Relaxed structures: I-42d MgGeAs2(110) on Fd-3m Ge(110)

1 cell of MgGeAs2(110) on 2 of Ge(110), with [1-1-1] along [1-1-2]; the film is strained by +2.2% and −4.8% in the plane and +0.5% along its normal. The learned potential PET-MAD placed the film on the substrate, for up to three pairs of terminations. DFT then relaxed up to 6 Å on each side of the interface, with the rest of the substrate held and the rest of the film rigid, and the same atoms of each slab alone.

The interface (22 As, 55 Ge, 4 H and 11 Mg atoms), relaxed in r2SCAN+rVV10:
92
Lattice="4.0008 5.658 0 -4.0008 5.658 0 0 0 60.48" pbc="T T F"
H 0.011 1.942 7.814
H -1.999 5.136 7.81
H 2.002 5.136 7.81
H 0.011 7.6 7.814
Ge 0.004 2.852 9.056
Ge -1.997 4.229 9.056
Ge 2.004 4.229 9.056
Ge 0.004 8.509 9.056
Ge 0.004 1.418 11.027
Ge -1.997 5.659 11.028
Ge 2.004 5.659 11.028
Ge 0.004 7.076 11.027
Ge 0.002 2.829 13.03
Ge -1.998 4.246 13.029
Ge 2.003 4.246 13.029
Ge 0.002 8.487 13.03
Ge 0 1.414 15.03
Ge -2 5.658 15.03
Ge 2 5.658 15.03
Ge 0 7.073 15.03
Ge 0 2.829 17.031
Ge -2 4.244 17.031
Ge 2 4.244 17.031
Ge 0 8.487 17.031
Ge 0 1.414 19.031
Ge -2 5.658 19.031
Ge 2 5.658 19.031
Ge 0 7.073 19.031
Ge 0 2.829 21.032
Ge -2 4.244 21.032
Ge 2 4.244 21.032
Ge 0 8.487 21.032
Ge 0 1.414 23.032
Ge -2 5.658 23.032
Ge 2 5.658 23.032
Ge 0 7.073 23.032
Ge 0.001 2.824 25.041
Ge 2 4.241 25.027
Ge -0.005 8.489 25.015
Ge -2.003 4.242 25.053
Ge -0.004 1.392 27.042
Ge 1.969 5.67 27.011
Ge -0.001 7.104 27.014
Ge -1.977 5.661 27.071
Ge -2.071 4.148 29.039
Ge 2.051 4.194 28.955
Ge 0.016 2.808 29.053
Ge -0.041 8.376 29.076
Ge -0.045 1.266 31
As 2.084 5.439 31.031
As -2.048 5.473 31.15
Mg 0.066 6.951 31.193
As -0.061 2.583 33.059
Ge -2.011 4.003 33.163
Mg 1.986 4.117 33.228
As 0.037 8.262 33.389
As -1.936 5.41 35.164
Mg 0 1.28 35.311
Ge -0.006 6.857 35.352
As 1.929 5.432 35.456
As -0.083 8.256 37.328
Ge 1.993 4.043 37.442
Mg -2.011 4.094 37.441
As 0.065 2.601 37.553
As 2.07 5.428 39.439
Ge -0.004 1.214 39.551
Mg -0.005 6.922 39.552
As -2.08 5.427 39.666
As -0.083 2.598 41.551
Ge -2.008 4.043 41.664
Mg 1.99 4.094 41.664
As 0.065 8.259 41.776
As -1.931 5.428 43.662
Mg -0.005 1.264 43.775
Ge -0.004 6.873 43.773
As 1.92 5.427 43.888
As -0.083 8.256 45.773
Ge 1.993 4.043 45.887
Mg -2.011 4.094 45.886
As 0.065 2.601 45.999
As 2.084 5.412 47.922
Ge 0.021 1.202 47.981
Mg -0.01 6.914 47.984
As -2.07 5.391 48.118
As -0.052 2.627 49.944
Ge -2.041 3.988 50.132
As 0 8.228 50.243
Mg 1.987 4.166 50.254
Ge 0.168 6.37 51.758
Mg 0.012 0.927 51.86
As -1.839 5.157 52.261
As 1.969 5.294 52.664

The strained slab of I-42d MgGeAs2(110) alone (22 As, 11 Ge and 11 Mg atoms), relaxed in r2SCAN+rVV10:
44
Lattice="4.0008 5.658 0 -4.0008 5.658 0 0 0 35.84" pbc="T T F"
As 2.031 5.274 6.907
As -2.182 5.144 7.33
Mg -0.027 6.576 7.713
Ge -0.187 0.719 7.816
As -0.009 2.575 9.326
Mg 2.028 4.174 9.334
Ge -1.98 3.99 9.457
As 0.046 8.264 9.638
As -1.94 5.383 11.466
Mg 0.003 1.253 11.593
Ge -0.028 6.848 11.609
As 1.907 5.403 11.665
As -0.086 8.249 13.584
Ge 1.99 4.035 13.698
Mg -2.013 4.087 13.697
As 0.062 2.594 13.809
As 2.067 5.421 15.695
Ge -0.006 1.207 15.806
Mg -0.008 6.915 15.808
As -2.083 5.42 15.922
As -0.086 2.591 17.806
Ge -2.011 4.035 17.92
Mg 1.988 4.087 17.92
As 0.062 8.252 18.032
As -1.933 5.421 19.918
Mg -0.008 1.257 20.031
Ge -0.006 6.865 20.029
As 1.918 5.42 20.144
As -0.086 8.249 22.029
Ge 1.99 4.035 22.143
Mg -2.013 4.087 22.142
As 0.062 2.594 22.254
Ge 0.019 1.195 24.237
As 2.081 5.404 24.178
Mg -0.013 6.907 24.24
As -2.072 5.384 24.374
As -0.055 2.62 26.2
Ge -2.044 3.981 26.387
Mg 1.984 4.159 26.51
As -0.003 8.221 26.498
Ge 0.166 6.363 28.014
Mg 0.009 0.92 28.116
As -1.842 5.15 28.516
As 1.967 5.287 28.92
